Relaxed structures from a DFT study of Ta(CH3)NCl2 adsorbed on N-terminated ε-TaN(10-11)

They can include metastable forms and reference structures, such as a clean host or a free molecule. Learned potentials proposed many of the starting structures, and made any amorphous part.

A slab (CCl2H3N49Ta49), relaxed in rev-vdW-DF2 with the first 56 atoms held:
104
Lattice="10.7408 0 0 0 10.4199 0 0 0 27.5" pbc="T T F"
N 3.712 1.023 6
N 9.083 3.628 6
N 3.712 6.233 6
N 9.083 8.838 6
Ta 5.541 0 6.553
Ta 0.17 2.605 6.553
Ta 5.541 5.21 6.553
Ta 0.17 7.815 6.553
Ta 2.224 0 6.961
N 7.594 0.559 6.961
Ta 7.594 2.605 6.961
N 2.224 3.164 6.961
Ta 2.224 5.21 6.961
N 7.594 5.769 6.961
Ta 7.594 7.815 6.961
N 2.224 8.374 6.961
Ta 9.648 0 7.369
Ta 4.277 2.605 7.369
Ta 9.648 5.21 7.369
Ta 4.277 7.815 7.369
N 0.735 1.023 7.922
N 6.106 3.628 7.922
N 0.735 6.233 7.922
N 6.106 8.838 7.922
N 5.292 1.023 8.447
N 10.662 3.628 8.447
N 5.292 6.233 8.447
N 10.662 8.838 8.447
Ta 7.12 0 9
Ta 1.75 2.605 9
Ta 7.12 5.21 9
Ta 1.75 7.815 9
Ta 3.803 0 9.408
N 9.174 0.559 9.408
Ta 9.174 2.605 9.408
N 3.803 3.164 9.408
Ta 3.803 5.21 9.408
N 9.174 5.769 9.408
Ta 9.174 7.815 9.408
N 3.803 8.374 9.408
Ta 0.486 0 9.816
Ta 5.857 2.605 9.816
Ta 0.486 5.21 9.816
Ta 5.857 7.815 9.816
N 2.315 1.023 10.369
N 7.685 3.628 10.369
N 2.315 6.233 10.369
N 7.685 8.838 10.369
N 6.872 1.023 10.894
N 1.501 3.628 10.894
N 6.872 6.233 10.894
N 1.501 8.838 10.894
Ta 8.7 0 11.447
Ta 3.33 2.605 11.447
Ta 8.7 5.21 11.447
Ta 3.33 7.815 11.447
N 0.007 5.768 11.85
Ta 5.394 10.403 11.85
N 0.011 0.555 11.851
Ta 0.017 2.599 11.863
N 5.379 3.157 11.855
Ta 5.387 5.199 11.856
Ta 0.017 7.806 11.856
N 5.388 8.362 11.864
Ta 2.071 0 12.258
Ta 7.442 2.604 12.265
Ta 2.056 5.208 12.268
Ta 7.445 7.819 12.274
N 3.906 1.016 12.788
N 9.275 3.637 12.819
N 3.898 6.231 12.805
N 9.268 8.838 12.799
N 8.417 1.001 13.348
N 3.035 3.597 13.348
N 3.051 8.824 13.321
N 8.396 6.198 13.365
Ta 4.963 2.616 13.928
Ta 10.32 5.22 13.918
Ta 4.982 7.829 13.941
Ta 10.351 10.417 13.918
Ta 6.86 0.003 14.265
N 1.64 0.575 14.311
Ta 1.501 2.573 14.26
N 6.968 3.178 14.273
Ta 6.838 5.178 14.263
N 1.605 5.812 14.288
Ta 1.52 7.83 14.254
N 7 8.416 14.324
Ta 3.726 0.03 14.594
Ta 3.706 5.251 14.615
Ta 9.051 2.584 14.659
Ta 9.062 7.83 14.673
N 0.037 8.806 15.122
N 5.367 0.979 15.153
N 5.359 6.176 15.162
N 0.06 3.585 15.275
N 9.641 6.225 15.78
H 1.984 4.843 16.623
Ta 9.965 4.702 16.823
Cl 8.545 2.593 17.079
C 1.278 4.979 17.472
H 1.435 5.966 17.933
H 1.511 4.207 18.228
Cl 9.179 5.301 18.947

A slab (CCl2H3N49Ta49), relaxed in rev-vdW-DF2 with the first 56 atoms held:
104
Lattice="10.7408 0 0 0 10.4199 0 0 0 27.5" pbc="T T F"
N 3.712 1.023 6
N 9.083 3.628 6
N 3.712 6.233 6
N 9.083 8.838 6
Ta 5.541 0 6.553
Ta 0.17 2.605 6.553
Ta 5.541 5.21 6.553
Ta 0.17 7.815 6.553
Ta 2.224 0 6.961
N 7.594 0.559 6.961
Ta 7.594 2.605 6.961
N 2.224 3.164 6.961
Ta 2.224 5.21 6.961
N 7.594 5.769 6.961
Ta 7.594 7.815 6.961
N 2.224 8.374 6.961
Ta 9.648 0 7.369
Ta 4.277 2.605 7.369
Ta 9.648 5.21 7.369
Ta 4.277 7.815 7.369
N 0.735 1.023 7.922
N 6.106 3.628 7.922
N 0.735 6.233 7.922
N 6.106 8.838 7.922
N 5.292 1.023 8.447
N 10.662 3.628 8.447
N 5.292 6.233 8.447
N 10.662 8.838 8.447
Ta 7.12 0 9
Ta 1.75 2.605 9
Ta 7.12 5.21 9
Ta 1.75 7.815 9
Ta 3.803 0 9.408
N 9.174 0.559 9.408
Ta 9.174 2.605 9.408
N 3.803 3.164 9.408
Ta 3.803 5.21 9.408
N 9.174 5.769 9.408
Ta 9.174 7.815 9.408
N 3.803 8.374 9.408
Ta 0.486 0 9.816
Ta 5.857 2.605 9.816
Ta 0.486 5.21 9.816
Ta 5.857 7.815 9.816
N 2.315 1.023 10.369
N 7.685 3.628 10.369
N 2.315 6.233 10.369
N 7.685 8.838 10.369
N 6.872 1.023 10.894
N 1.501 3.628 10.894
N 6.872 6.233 10.894
N 1.501 8.838 10.894
Ta 8.7 0 11.447
Ta 3.33 2.605 11.447
Ta 8.7 5.21 11.447
Ta 3.33 7.815 11.447
Ta 5.379 0.004 11.849
Ta 0.023 2.586 11.85
N 5.38 8.384 11.841
N 0.019 0.545 11.864
N 5.378 3.149 11.852
Ta 5.397 5.191 11.862
N 0.007 5.765 11.854
Ta 0.009 7.809 11.861
Ta 2.07 0.001 12.279
Ta 7.44 2.596 12.255
Ta 2.073 5.209 12.271
Ta 7.437 7.825 12.263
N 3.885 1.018 12.807
N 9.276 3.62 12.786
N 3.917 6.231 12.819
N 9.264 8.842 12.812
N 8.429 1.012 13.309
N 3.042 3.614 13.355
N 8.421 6.212 13.365
N 3.019 8.795 13.379
Ta 4.956 2.597 13.928
Ta 10.334 5.211 13.928
Ta 4.952 7.837 13.887
Ta 10.35 10.415 13.939
Ta 6.88 0.049 14.238
Ta 6.931 5.115 14.235
N 6.953 8.476 14.21
N 1.623 0.583 14.332
Ta 1.501 2.598 14.273
N 7.008 3.12 14.317
N 1.6 5.793 14.285
Ta 1.442 7.785 14.253
Ta 9.1 2.63 14.591
Ta 3.693 0.002 14.678
Ta 3.693 5.212 14.653
Ta 9.024 7.848 14.705
N 5.389 0.989 15.136
N 0.008 3.581 15.154
N 5.5 6.153 15.194
N 10.699 8.77 15.173
N 4.365 8.799 15.823
Ta 4.987 7.316 16.755
Cl 7.738 7.398 16.858
Cl 3.181 5.747 17.141
C 5.382 7.72 18.867
H 6.034 8.592 19.034
H 5.852 6.86 19.375
H 4.421 7.92 19.375

A slab (CCl2H3N49Ta49), relaxed in rev-vdW-DF2 with the first 56 atoms held:
104
Lattice="10.7408 0 0 0 10.4199 0 0 0 27.5" pbc="T T F"
N 3.712 1.023 6
N 9.083 3.628 6
N 3.712 6.233 6
N 9.083 8.838 6
Ta 5.541 0 6.553
Ta 0.17 2.605 6.553
Ta 5.541 5.21 6.553
Ta 0.17 7.815 6.553
Ta 2.224 0 6.961
N 7.594 0.559 6.961
Ta 7.594 2.605 6.961
N 2.224 3.164 6.961
Ta 2.224 5.21 6.961
N 7.594 5.769 6.961
Ta 7.594 7.815 6.961
N 2.224 8.374 6.961
Ta 9.648 0 7.369
Ta 4.277 2.605 7.369
Ta 9.648 5.21 7.369
Ta 4.277 7.815 7.369
N 0.735 1.023 7.922
N 6.106 3.628 7.922
N 0.735 6.233 7.922
N 6.106 8.838 7.922
N 5.292 1.023 8.447
N 10.662 3.628 8.447
N 5.292 6.233 8.447
N 10.662 8.838 8.447
Ta 7.12 0 9
Ta 1.75 2.605 9
Ta 7.12 5.21 9
Ta 1.75 7.815 9
Ta 3.803 0 9.408
N 9.174 0.559 9.408
Ta 9.174 2.605 9.408
N 3.803 3.164 9.408
Ta 3.803 5.21 9.408
N 9.174 5.769 9.408
Ta 9.174 7.815 9.408
N 3.803 8.374 9.408
Ta 0.486 0 9.816
Ta 5.857 2.605 9.816
Ta 0.486 5.21 9.816
Ta 5.857 7.815 9.816
N 2.315 1.023 10.369
N 7.685 3.628 10.369
N 2.315 6.233 10.369
N 7.685 8.838 10.369
N 6.872 1.023 10.894
N 1.501 3.628 10.894
N 6.872 6.233 10.894
N 1.501 8.838 10.894
Ta 8.7 0 11.447
Ta 3.33 2.605 11.447
Ta 8.7 5.21 11.447
Ta 3.33 7.815 11.447
Ta 0.027 2.583 11.847
N 5.384 3.156 11.848
N 0.008 5.76 11.839
N 5.381 8.378 11.843
N 0.017 0.544 11.861
Ta 5.401 5.195 11.86
Ta 0.011 7.806 11.864
Ta 5.393 10.417 11.865
Ta 2.073 0.011 12.273
Ta 7.442 2.601 12.264
Ta 2.066 5.204 12.262
Ta 7.427 7.811 12.291
N 3.898 1.028 12.8
N 9.28 3.617 12.78
N 3.896 6.229 12.784
N 9.256 8.842 12.811
N 8.411 0.995 13.332
N 3.054 3.616 13.336
N 8.434 6.183 13.382
N 3.017 8.819 13.359
Ta 10.362 0.009 13.932
Ta 4.979 2.62 13.923
Ta 10.371 5.201 13.898
Ta 4.89 7.827 13.871
Ta 1.468 7.78 14.247
Ta 6.901 0.03 14.33
N 1.636 0.599 14.327
Ta 1.507 2.608 14.27
N 7.024 3.172 14.318
Ta 6.885 5.158 14.297
N 1.646 5.771 14.327
N 6.961 8.381 14.343
Ta 9.114 2.622 14.581
Ta 3.736 5.229 14.583
Ta 3.711 0.028 14.663
Ta 9.109 7.808 14.665
N 5.383 1.04 15.13
N 0.009 3.593 15.154
N 0.004 8.782 15.165
N 5.393 6.221 15.284
N 4.465 8.873 15.765
Ta 5.931 7.872 16.396
Cl 8.244 6.334 16.584
Cl 7.433 9.702 17.013
H 4.248 6.642 18.271
C 5.229 7.144 18.313
H 5.941 6.45 18.792
H 5.112 8.012 18.99

A slab (CCl2H3N49Ta49), relaxed in rev-vdW-DF2 with the first 56 atoms held:
104
Lattice="10.7408 0 0 0 10.4199 0 0 0 27.5" pbc="T T F"
N 3.712 1.023 6
N 9.083 3.628 6
N 3.712 6.233 6
N 9.083 8.838 6
Ta 5.541 0 6.553
Ta 0.17 2.605 6.553
Ta 5.541 5.21 6.553
Ta 0.17 7.815 6.553
Ta 2.224 0 6.961
N 7.594 0.559 6.961
Ta 7.594 2.605 6.961
N 2.224 3.164 6.961
Ta 2.224 5.21 6.961
N 7.594 5.769 6.961
Ta 7.594 7.815 6.961
N 2.224 8.374 6.961
Ta 9.648 0 7.369
Ta 4.277 2.605 7.369
Ta 9.648 5.21 7.369
Ta 4.277 7.815 7.369
N 0.735 1.023 7.922
N 6.106 3.628 7.922
N 0.735 6.233 7.922
N 6.106 8.838 7.922
N 5.292 1.023 8.447
N 10.662 3.628 8.447
N 5.292 6.233 8.447
N 10.662 8.838 8.447
Ta 7.12 0 9
Ta 1.75 2.605 9
Ta 7.12 5.21 9
Ta 1.75 7.815 9
Ta 3.803 0 9.408
N 9.174 0.559 9.408
Ta 9.174 2.605 9.408
N 3.803 3.164 9.408
Ta 3.803 5.21 9.408
N 9.174 5.769 9.408
Ta 9.174 7.815 9.408
N 3.803 8.374 9.408
Ta 0.486 0 9.816
Ta 5.857 2.605 9.816
Ta 0.486 5.21 9.816
Ta 5.857 7.815 9.816
N 2.315 1.023 10.369
N 7.685 3.628 10.369
N 2.315 6.233 10.369
N 7.685 8.838 10.369
N 6.872 1.023 10.894
N 1.501 3.628 10.894
N 6.872 6.233 10.894
N 1.501 8.838 10.894
Ta 8.7 0 11.447
Ta 3.33 2.605 11.447
Ta 8.7 5.21 11.447
Ta 3.33 7.815 11.447
Ta 0.026 2.584 11.848
N 5.385 3.155 11.846
N 0.008 5.76 11.84
N 5.38 8.378 11.84
N 0.016 0.544 11.863
Ta 5.402 5.193 11.855
Ta 0.011 7.806 11.863
Ta 5.393 10.417 11.866
Ta 2.071 0.011 12.272
Ta 7.442 2.599 12.265
Ta 2.069 5.203 12.263
Ta 7.424 7.81 12.296
N 3.898 1.031 12.797
N 9.279 3.617 12.782
N 3.9 6.227 12.785
N 9.253 8.841 12.809
N 8.407 0.992 13.332
N 3.054 3.617 13.338
N 8.435 6.182 13.383
N 3.019 8.824 13.355
Ta 10.355 0.008 13.936
Ta 4.979 2.624 13.922
Ta 10.377 5.199 13.9
Ta 4.891 7.828 13.865
Ta 1.476 7.778 14.245
N 1.632 0.602 14.325
Ta 1.506 2.608 14.268
N 7.021 3.174 14.316
Ta 6.878 5.162 14.278
N 1.654 5.772 14.325
Ta 6.905 0.024 14.359
N 6.958 8.373 14.371
Ta 9.112 2.616 14.582
Ta 3.752 5.236 14.588
Ta 3.709 0.038 14.658
Ta 9.136 7.794 14.659
N 5.378 1.052 15.133
N 0.008 3.589 15.154
N 0.017 8.78 15.165
N 5.417 6.231 15.25
N 4.477 8.89 15.738
Ta 6.012 7.981 16.352
H 7.605 0.285 16.529
Cl 8.317 6.48 16.651
C 7.228 9.753 16.981
H 8.117 9.367 17.508
H 6.482 10.091 17.729
Cl 5.367 7.229 18.469

A slab (CCl2H3N49Ta49), relaxed in rev-vdW-DF2 with the first 56 atoms held:
104
Lattice="10.7408 0 0 0 10.4199 0 0 0 27.5" pbc="T T F"
N 3.712 1.023 6
N 9.083 3.628 6
N 3.712 6.233 6
N 9.083 8.838 6
Ta 5.541 0 6.553
Ta 0.17 2.605 6.553
Ta 5.541 5.21 6.553
Ta 0.17 7.815 6.553
Ta 2.224 0 6.961
N 7.594 0.559 6.961
Ta 7.594 2.605 6.961
N 2.224 3.164 6.961
Ta 2.224 5.21 6.961
N 7.594 5.769 6.961
Ta 7.594 7.815 6.961
N 2.224 8.374 6.961
Ta 9.648 0 7.369
Ta 4.277 2.605 7.369
Ta 9.648 5.21 7.369
Ta 4.277 7.815 7.369
N 0.735 1.023 7.922
N 6.106 3.628 7.922
N 0.735 6.233 7.922
N 6.106 8.838 7.922
N 5.292 1.023 8.447
N 10.662 3.628 8.447
N 5.292 6.233 8.447
N 10.662 8.838 8.447
Ta 7.12 0 9
Ta 1.75 2.605 9
Ta 7.12 5.21 9
Ta 1.75 7.815 9
Ta 3.803 0 9.408
N 9.174 0.559 9.408
Ta 9.174 2.605 9.408
N 3.803 3.164 9.408
Ta 3.803 5.21 9.408
N 9.174 5.769 9.408
Ta 9.174 7.815 9.408
N 3.803 8.374 9.408
Ta 0.486 0 9.816
Ta 5.857 2.605 9.816
Ta 0.486 5.21 9.816
Ta 5.857 7.815 9.816
N 2.315 1.023 10.369
N 7.685 3.628 10.369
N 2.315 6.233 10.369
N 7.685 8.838 10.369
N 6.872 1.023 10.894
N 1.501 3.628 10.894
N 6.872 6.233 10.894
N 1.501 8.838 10.894
Ta 8.7 0 11.447
Ta 3.33 2.605 11.447
Ta 8.7 5.21 11.447
Ta 3.33 7.815 11.447
N 0.014 0.559 11.847
Ta 5.392 5.2 11.85
N 0.006 5.766 11.847
Ta 5.394 10.404 11.847
Ta 0.017 2.602 11.863
N 5.381 3.162 11.856
Ta 0.021 7.803 11.86
N 5.388 8.362 11.858
Ta 2.076 0.002 12.254
Ta 7.442 2.607 12.265
Ta 2.059 5.201 12.262
Ta 7.443 7.814 12.279
N 3.908 1.018 12.782
N 9.274 3.64 12.819
N 3.902 6.226 12.791
N 9.271 8.834 12.796
N 8.415 0.99 13.348
N 3.035 3.594 13.346
N 3.053 8.823 13.324
N 8.379 6.191 13.384
Ta 4.961 2.619 13.925
Ta 10.33 5.231 13.912
Ta 4.988 7.824 13.938
Ta 10.364 10.418 13.909
Ta 6.854 0.002 14.262
N 1.643 0.598 14.298
Ta 1.487 2.592 14.272
N 6.968 3.16 14.281
N 1.62 5.796 14.302
Ta 1.53 7.822 14.255
N 7.012 8.416 14.329
Ta 6.875 5.158 14.386
Ta 3.725 0.039 14.591
Ta 3.705 5.26 14.599
Ta 9.04 2.569 14.663
Ta 9.084 7.837 14.66
N 0.054 8.82 15.118
N 5.367 0.982 15.159
N 5.305 6.213 15.16
N 0.037 3.603 15.304
N 9.756 6.241 15.749
Ta 9.639 4.595 16.648
H 7.554 2.084 16.938
C 8.625 2.339 16.921
Cl 7.271 5.117 17.038
H 9.226 1.421 17.057
H 8.781 2.888 17.88
Cl 0.185 4.56 18.591
